Relaxed structures from a DFT study of these cases:
- the reaction O-H* + SiMe3(OMe) → O-SiMe3* + MeOH (SiMe3(OMe) = methoxytrimethylsilane) on methylated amorphous SiO2 (a model of SiOCH), with 2.8 Si-CH3 and 1.4 OH per nm²
- methoxytrimethylsilane adsorbed on methylated amorphous SiO2 (a model of SiOCH), with 2.8 Si-CH3 and 1.4 OH per nm²

They can include metastable forms and reference structures, such as a clean host or a free molecule. Learned potentials proposed many of the starting structures, and made any amorphous part.

A slab (C7H28O56Si30), relaxed in r2SCAN+rVV10 with the first 34 atoms held:
121
Lattice="12.0481 0 0 -0.1842 12.0409 0 0 0 32.5" pbc="T T F"
H 6.495 8.504 6
H 1.397 2.37 6.221
H 5.891 4.253 6.189
H 11.44 11.547 6.236
O 0.269 11.59 6.618
O 0.771 2.226 6.933
O 8.161 3.645 7.092
H 10.634 4.226 7.212
Si 6.606 3.958 7.436
Si 6.571 8.685 7.449
Si 0.771 0.764 7.654
O 7.192 10.182 7.744
H 2.94 4.14 7.884
Si 9.444 3.98 8.027
O 5.941 2.668 8.148
O 7.549 7.546 8.092
O 5.076 8.57 8.086
O 2.237 0.405 8.21
O 6.488 5.182 8.481
O 9.145 0.083 8.704
O 11.695 0.874 8.784
O 9.067 5.368 8.81
O 3.884 10.753 8.875
O 9.703 2.679 8.951
Si 7.654 6.183 8.968
Si 7.948 10.878 9.001
Si 3.326 0.06 9.347
Si 10.2 1.178 9.301
Si 4.285 9.267 9.312
O 8.806 9.659 9.647
O 2.968 8.441 9.835
O 6.863 11.426 10.101
O 5.329 9.28 10.562
O 2.308 11.819 10.685
Si 3.016 4.298 9.331
O 3.011 5.893 9.47
O 4.473 1.164 9.662
Si 5.367 2.514 9.671
O 4.385 3.746 9.99
O 1.803 3.598 10.15
O 7.306 6.462 10.517
Si 2.848 7.024 10.581
O 6.533 2.625 10.815
O 10.326 1.088 10.902
Si 9.203 9.479 11.211
O 1.406 6.794 11.292
O 11.726 3.265 11.536
O 10.684 10.022 11.473
O 4.134 7.034 11.585
Si 1.297 3.316 11.665
O 9.019 7.966 11.719
Si 7.095 11.467 11.715
Si 10.466 2.337 11.922
O 9.039 3.159 11.863
Si 4.968 8.402 11.918
Si 7.581 2.411 12.038
Si 7.674 7.091 11.952
Si 2.003 0.295 12.132
O 7.939 0.846 12.061
O 8.177 10.349 12.096
O 1.963 1.929 12.212
O 0.314 11.83 12.329
O 6.408 7.965 12.517
O 1.686 4.575 12.642
O 5.866 11.27 12.746
Si 1.158 6.121 12.754
Si 11.433 10.603 12.78
O 3.977 9.252 12.869
O 8.001 5.966 13.039
O 0.273 9.354 13.29
O 2.734 11.618 13.261
O 10.758 1.822 13.41
O 11.7 6.125 13.363
O 7.087 2.752 13.545
H 9.216 3.891 13.748
O 1.932 7.171 13.743
O 10.396 11.236 13.87
Si 3.354 10.284 13.956
Si 1.136 8.478 14.346
Si 5.965 11.246 14.411
Si 10.338 0.699 14.493
O 9.173 4.284 14.629
Si 8.503 5.776 14.578
H 7.058 9.108 14.684
H 8.275 10.377 14.74
O 8.789 0.998 14.845
O 6.237 0.724 14.938
Si 7.395 1.856 14.914
Si 11.303 6.48 14.941
O 2.264 9.502 14.881
O 4.528 10.72 14.95
O 9.713 6.812 14.96
C 7.265 10.116 15.047
H 6.228 5.486 15.438
O 0.064 7.855 15.386
C 7.107 6.057 15.738
H 6.84 7.116 15.726
O 11.268 0.881 15.778
H 11.426 4.167 15.772
H 0.876 5.066 16.084
C 11.833 5.131 16.074
H 7.217 10.102 16.139
C 7.263 2.766 16.501
H 6.371 3.391 16.534
H 8.136 3.378 16.708
H 10.894 9.963 16.711
H 1.608 11.397 16.662
H 7.365 5.793 16.764
H 1.918 1.052 17.135
H 11.508 5.342 17.095
Si 11.629 0.278 17.277
H 7.164 2.013 17.287
C 1.427 0.105 17.369
H 9.502 10.791 17.414
C 10.588 10.678 17.479
H 9.92 1.648 18.423
H 11.468 2.493 18.358
H 1.565 11.84 18.367
C 11.001 1.518 18.517
H 10.815 10.233 18.451
H 11.212 1.208 19.543
